Relaxed crystal structures

Y5SiSe5 (C2/m), relaxed in r2SCAN+rVV10:
{"group": "C2/m", "cell": {"a": 12.918, "b": 5.738, "c": 8.125, "beta": 108.43}, "sites": [["Y", "2a", 0, 0, 0], ["Y", "4i", 0.338, 0, 0.6701], ["Y", "4i", 0.3412, 0, 0.1703], ["Si", "2b", 0, 0.5, 0], ["Se", "2d", 0, 0.5, 0.5], ["Se", "4i", 0.1706, 0, 0.3345], ["Se", "4i", 0.1697, 0, 0.8357]]}

TaCoSi (Pnma), relaxed in r2SCAN+rVV10:
{"group": "Pnma", "cell": {"a": 6.166, "b": 3.623, "c": 6.958}, "sites": [["Ta", "4c", 0.0194, 0.25, 0.1798], ["Co", "4c", 0.1405, 0.25, 0.564], ["Si", "4c", 0.2756, 0.25, 0.8829]]}

TaFeSi (Pnma), relaxed in r2SCAN+rVV10:
{"group": "Pnma", "cell": {"a": 6.277, "b": 3.505, "c": 7.378}, "sites": [["Ta", "4c", 0.0327, 0.25, 0.1684], ["Fe", "4c", 0.1376, 0.25, 0.5641], ["Si", "4c", 0.2674, 0.25, 0.87]]}

Hf4CuSi4 (C2/m), relaxed in r2SCAN+rVV10:
{"group": "C2/m", "cell": {"a": 9.663, "b": 3.725, "c": 8.601, "beta": 109.66}, "sites": [["Hf", "4i", 0.1084, 0, 0.3799], ["Hf", "4i", 0.2457, 0, 0.8423], ["Cu", "2a", 0, 0, 0], ["Si", "4i", 0.3859, 0, 0.3865], ["Si", "4i", 0.4628, 0, 0.1487]]}

ThHS (I4/mmm), relaxed in r2SCAN+rVV10:
{"group": "I4/mmm", "cell": {"a": 3.876, "c": 14.492}, "sites": [["Th", "4e", 0, 0, 0.1179], ["H", "4c", 0, 0.5, 0], ["S", "4e", 0, 0, 0.3275]]}

Ta4Fe4Si7 (I4/mmm), relaxed in r2SCAN+rVV10:
{"group": "I4/mmm", "cell": {"a": 12.663, "c": 4.858}, "sites": [["Ta", "8h", 0.3664, 0.3664, 0], ["Ta", "8i", 0.1891, 0, 0], ["Fe", "16k", 0.1494, 0.6494, 0.25], ["Si", "4e", 0, 0, 0.2502], ["Si", "8h", 0.2074, 0.2074, 0], ["Si", "8i", 0.4066, 0, 0], ["Si", "8j", 0.2056, 0.5, 0]]}

Nb4FeSi (P4/mcc), relaxed in r2SCAN+rVV10:
{"group": "P4/mcc", "cell": {"a": 6.228, "c": 4.969}, "sites": [["Nb", "8m", 0.1555, 0.3354, 0], ["Fe", "2a", 0, 0, 0.25], ["Si", "2c", 0.5, 0.5, 0.25]]}

Nb4NiSi (P4/mcc), relaxed in r2SCAN+rVV10:
{"group": "P4/mcc", "cell": {"a": 6.204, "c": 4.936}, "sites": [["Nb", "8m", 0.1548, 0.3365, 0], ["Ni", "2a", 0, 0, 0.25], ["Si", "2c", 0.5, 0.5, 0.25]]}

Hf3Fe2Si3 (Cmcm), relaxed in r2SCAN+rVV10:
{"group": "Cmcm", "cell": {"a": 3.795, "b": 9.964, "c": 12.928}, "sites": [["Hf", "4c", 0, 0.1328, 0.25], ["Hf", "8f", 0, 0.4228, 0.116], ["Fe", "8f", 0, 0.2775, 0.5839], ["Si", "4c", 0, 0.8349, 0.25], ["Si", "8f", 0, 0.1097, 0.0422]]}
